Relaxed structures: P63/mcm Y5Si3(0001) on P63mc CdS(0001)A

1 cell of Y5Si3(0001) on 4 of CdS(0001)A, with [2-1-10] along [11-20]; the film is strained by −1.6% and −1.6% in the plane and +1.0% along its normal. The learned potential PET-MAD placed the film on the substrate, for up to three pairs of terminations. DFT then relaxed up to 6 Å on each side of the interface, with the rest of the substrate held and the rest of the film rigid, and the same atoms of each slab alone.

The interface (28 Cd, 28 S, 12 Si and 20 Y atoms), relaxed in r2SCAN+rVV10:
88
Lattice="8.2985 0 0 -4.1492 7.1867 0 0 0 48" pbc="T T F"
Cd -0.062 2.398 6.886
S 4.138 4.802 7.817
S 1.906 1.29 8.183
S 6.316 1.287 8.181
S -0.014 4.655 8.183
Cd 4.098 2.542 8.842
Cd 2.188 5.937 8.841
Cd -2.219 5.955 8.858
Cd -0.033 2.427 9.587
S 4.149 2.393 11.451
S -2.072 5.99 11.462
S 2.072 5.99 11.455
S 0.002 2.389 11.96
Cd 2.075 1.198 12.377
Cd 6.224 1.198 12.377
Cd 0 4.791 12.377
Cd 4.149 4.791 12.377
S 2.075 1.198 14.918
S 6.224 1.198 14.918
S 0 4.791 14.918
S 4.149 4.791 14.918
Cd 0 2.396 15.758
Cd 4.149 2.396 15.758
Cd -2.075 5.989 15.758
Cd 2.075 5.989 15.758
S 0 2.396 18.299
S 4.149 2.396 18.299
S -2.075 5.989 18.299
S 2.075 5.989 18.299
Cd 2.075 1.198 19.138
Cd 6.224 1.198 19.138
Cd 0 4.791 19.138
Cd 4.149 4.791 19.138
S 2.075 1.198 21.679
S 6.224 1.198 21.679
S 0 4.791 21.679
S 4.149 4.791 21.679
Cd 0 2.396 22.518
Cd 4.149 2.396 22.518
Cd -2.075 5.989 22.518
Cd 2.075 5.989 22.518
S 0.118 2.268 25.018
S 4.053 2.651 25.042
S -2.076 5.842 25.099
S 1.956 5.992 25.064
Cd 6.12 1.293 25.438
Cd 2.242 1.077 25.808
Cd -0.021 4.615 25.955
Cd 4.044 5.035 26.155
S 6.26 1.588 27.919
S 2.686 0.766 28.296
S 0.397 4.253 28.47
S 3.615 6.058 28.705
Y 0.23 1.487 29.331
Cd -2.013 5.643 29.319
Y 1.016 6.829 29.41
Cd 2.715 3.543 29.458
Cd 5.404 3.06 29.677
Y 4.013 5.609 31.524
Si 6.631 1.132 31.592
Si -1.616 6.819 31.792
Si 1.687 3.926 31.996
Y -1.158 4.017 31.964
Y 3.882 2.142 32.083
Y 0.747 1.421 33.197
Y 0.976 6.416 33.213
Si 3.37 1.116 34.906
Y 2.977 3.949 34.922
Si 0.011 3.958 34.851
Y -2.261 5.717 34.911
Y 6.026 2.206 35.018
Si 3.361 6.802 34.961
Y 0.855 1.551 36.517
Y 0.855 6.343 36.519
Si 6.641 1.119 38.119
Y 3.984 2.182 38.102
Y -1.255 3.947 38.102
Si 1.738 3.947 38.119
Y 3.986 5.713 38.1
Si -1.659 6.776 38.122
Y 0.855 1.551 39.792
Y 0.857 6.341 39.791
Si 3.438 1.233 41.078
Si -0.164 3.946 41.083
Si 3.439 6.658 41.082
Y 6.113 2.028 41.195
Y 2.787 3.946 41.193
Y -2.186 5.868 41.191

The strained slab of P63/mcm Y5Si3(0001) alone (12 Si and 20 Y atoms), relaxed in r2SCAN+rVV10:
32
Lattice="8.2985 0 0 -4.1492 7.1867 0 0 0 25.6" pbc="T T F"
Y 0.837 1.546 7.208
Y 0.894 6.302 7.208
Si 6.681 1.061 8.671
Si 1.7 3.936 8.673
Si -1.621 6.805 8.651
Y -1.21 3.938 9.024
Y 3.988 5.728 9.025
Y 3.978 2.129 9.061
Y 0.874 1.551 10.403
Y 0.88 6.34 10.403
Si 3.391 1.113 12.026
Si 0.004 3.939 12.015
Si 3.382 6.779 12.016
Y 6.036 2.19 12.118
Y 3.001 3.942 12.118
Y -2.256 5.705 12.11
Y 0.871 1.54 13.667
Y 0.871 6.331 13.669
Y 4.002 5.702 15.25
Si 6.657 1.107 15.268
Y 4 2.17 15.251
Y -1.239 3.936 15.252
Si 1.754 3.936 15.268
Si -1.643 6.764 15.272
Y 0.871 1.539 16.942
Y 0.873 6.33 16.941
Si 3.454 1.222 18.227
Si -0.148 3.934 18.233
Si 3.455 6.646 18.232
Y 6.129 2.017 18.344
Y 2.803 3.934 18.343
Y -2.17 5.857 18.341

The interface (28 Cd, 28 S, 12 Si and 20 Y atoms), relaxed in r2SCAN+rVV10:
88
Lattice="8.2985 0 0 -4.1492 7.1867 0 0 0 48" pbc="T T F"
S 2.058 1.144 6.946
S -0.062 4.819 6.949
S 4.183 4.824 6.95
Cd 0.375 2.621 7.931
Cd 3.745 2.622 7.927
Cd 2.059 5.546 7.926
Cd -2.087 5.992 7.907
S -0.014 2.397 10.421
S 4.146 2.396 10.418
S 2.067 5.999 10.417
S -2.083 5.993 10.472
Cd 2.066 1.191 11.254
Cd 6.214 1.201 11.253
Cd -0.017 4.802 11.253
Cd 4.15 4.799 11.253
S 2.075 1.198 13.795
S 6.224 1.198 13.795
S 0 4.791 13.795
S 4.149 4.791 13.795
Cd 0 2.396 14.634
Cd 4.149 2.396 14.634
Cd -2.075 5.989 14.634
Cd 2.075 5.989 14.634
S 0 2.396 17.175
S 4.149 2.396 17.175
S -2.075 5.989 17.175
S 2.075 5.989 17.175
Cd 2.075 1.198 18.015
Cd 6.224 1.198 18.015
Cd 0 4.791 18.015
Cd 4.149 4.791 18.015
S 2.075 1.198 20.555
S 6.224 1.198 20.555
S 0 4.791 20.555
S 4.149 4.791 20.555
Cd 0 2.396 21.395
Cd 4.149 2.396 21.395
Cd -2.075 5.989 21.395
Cd 2.075 5.989 21.395
S 0 2.396 23.936
S 4.149 2.396 23.936
S -2.075 5.989 23.936
S 2.075 5.989 23.936
Cd -0.025 4.817 24.603
Cd 2.103 1.2 24.844
Cd 6.194 1.188 24.806
Cd 4.133 4.78 24.797
S 0.696 4.297 26.929
S 4.363 5.275 27.279
S 2.337 0.943 27.385
S 5.889 1.345 27.382
Cd 0.004 1.819 27.73
Cd 2.03 6.129 28.264
Cd 2.872 3.292 28.445
Cd -1.027 5.163 28.54
Y 4.096 0.842 29.67
Y 4.595 5.42 29.894
S 0.183 2.966 30.041
Si 1.913 6.086 31.127
Si 1.896 0.218 31.748
Y 2.263 3.126 31.683
Si 5.172 3.112 31.703
Y -0.796 4.854 31.716
Y 7.495 1.345 31.785
Y 4.438 0.647 33.123
Y 4.258 5.515 33.165
Si 6.856 0.237 34.812
Y 1.235 1.333 34.83
Si 3.496 3.081 34.788
Y 6.478 3.1 34.84
Si -1.437 5.933 34.774
Y 1.201 4.816 34.982
Y 4.354 0.685 36.441
Y 4.354 5.477 36.443
Si 1.841 0.253 38.042
Y 7.483 1.316 38.025
Y 2.244 3.082 38.026
Si 5.237 3.082 38.042
Y -0.814 4.848 38.024
Si 1.84 5.91 38.046
Y 4.354 0.685 39.716
Y 4.356 5.476 39.715
Si 6.937 0.368 41.002
Si 3.336 3.08 41.007
Si -1.36 5.792 41.006
Y 1.314 1.162 41.119
Y 6.286 3.08 41.117
Y 1.313 5.003 41.115

The interface (28 Cd, 28 S, 12 Si and 20 Y atoms), relaxed in r2SCAN+rVV10:
88
Lattice="8.2985 0 0 -4.1492 7.1867 0 0 0 50.4" pbc="T T F"
S 2.058 1.144 7.645
S -0.062 4.819 7.648
S 4.183 4.824 7.649
Cd 0.375 2.621 8.63
Cd 3.745 2.622 8.626
Cd 2.059 5.546 8.625
Cd -2.087 5.992 8.606
S -0.014 2.397 11.12
S 4.146 2.396 11.117
S 2.067 5.999 11.116
S -2.083 5.993 11.171
Cd 2.066 1.191 11.953
Cd 6.214 1.201 11.952
Cd -0.017 4.802 11.952
Cd 4.15 4.799 11.952
S 2.075 1.198 14.494
S 6.224 1.198 14.494
S 0 4.791 14.494
S 4.149 4.791 14.494
Cd 0 2.396 15.333
Cd 4.149 2.396 15.333
Cd -2.075 5.989 15.333
Cd 2.075 5.989 15.333
S 0 2.396 17.874
S 4.149 2.396 17.874
S -2.075 5.989 17.874
S 2.075 5.989 17.874
Cd 2.075 1.198 18.714
Cd 6.224 1.198 18.714
Cd 0 4.791 18.714
Cd 4.149 4.791 18.714
S 2.075 1.198 21.254
S 6.224 1.198 21.254
S 0 4.791 21.254
S 4.149 4.791 21.254
Cd 0 2.396 22.094
Cd 4.149 2.396 22.094
Cd -2.075 5.989 22.094
Cd 2.075 5.989 22.094
S 0 2.396 24.635
S 4.149 2.396 24.635
S -2.075 5.989 24.635
S 2.075 5.989 24.635
Cd 4.149 4.792 25.411
Cd 2.127 1.16 25.467
Cd 6.162 1.17 25.451
Cd 0.005 4.858 25.457
Cd -0.032 2.396 27.854
S 4.13 4.801 27.937
S 6.112 0.953 27.99
S 2.295 1.28 28.008
S -0.227 4.975 27.99
Cd 2.039 4.695 29.327
Cd 5.247 3.053 29.358
Cd -3.228 6.642 29.364
Y 4.12 0.007 29.732
S -0.085 2.387 30.379
Si 4.879 2.339 31.822
Si 1.582 5.337 31.791
Si -2.475 6.7 31.837
Y 7.247 0.591 32.018
Y 1.996 2.434 31.993
Y -1.097 4.174 32.009
Y 4.098 0.013 33.333
Y 4.095 4.779 33.304
Y 0.961 0.647 35.042
Si 3.229 2.397 34.959
Y 6.22 2.395 35.046
Si -1.694 5.239 34.951
Si 2.472 6.753 34.958
Y 0.964 4.167 35.066
Y 4.095 0.003 36.589
Y 4.095 4.794 36.59
Y 7.236 0.646 38.153
Y 1.968 2.401 38.157
Si 4.977 2.369 38.213
Y -1.067 4.146 38.156
Si 1.555 5.243 38.21
Si -2.541 6.77 38.214
Y 4.094 4.794 39.694
Y 4.095 -0.001 39.918
Y 1.036 0.641 41.222
Y 6.18 2.333 41.222
Y 0.921 4.216 41.221
Si 3.225 2.523 41.359
Si -1.805 5.17 41.364
Si 2.566 6.678 41.368
Y 4.093 4.792 42.851

The strained slab of P63/mcm Y5Si3(0001) alone (12 Si and 20 Y atoms), relaxed in r2SCAN+rVV10:
32
Lattice="8.2985 0 0 -4.1492 7.1867 0 0 0 25.6" pbc="T T F"
Y 4.052 0.015 6.49
Si 1.443 5.295 7.945
Si 4.944 2.283 7.982
Si -2.492 6.826 7.987
Y 7.218 0.559 8.173
Y 2.014 2.481 8.171
Y -1.191 4.177 8.167
Y 4.07 4.802 9.469
Y 4.07 -0.001 9.667
Y 0.937 0.652 11.223
Si 3.2 2.422 11.163
Y 6.192 2.398 11.231
Y 0.934 4.167 11.237
Si -1.747 5.234 11.171
Si 2.456 6.747 11.176
Y 4.068 0.007 12.802
Y 4.069 4.799 12.803
Y 7.209 0.651 14.366
Y 1.941 2.405 14.37
Si 4.95 2.373 14.426
Y -1.094 4.151 14.369
Si 1.529 5.248 14.423
Si -2.567 6.775 14.427
Y 4.068 4.799 15.907
Y 4.069 0.004 16.131
Y 1.01 0.646 17.435
Y 6.154 2.337 17.435
Y 0.894 4.221 17.434
Si 3.199 2.528 17.572
Si -1.832 5.175 17.577
Si 2.54 6.683 17.581
Y 4.067 4.797 19.064
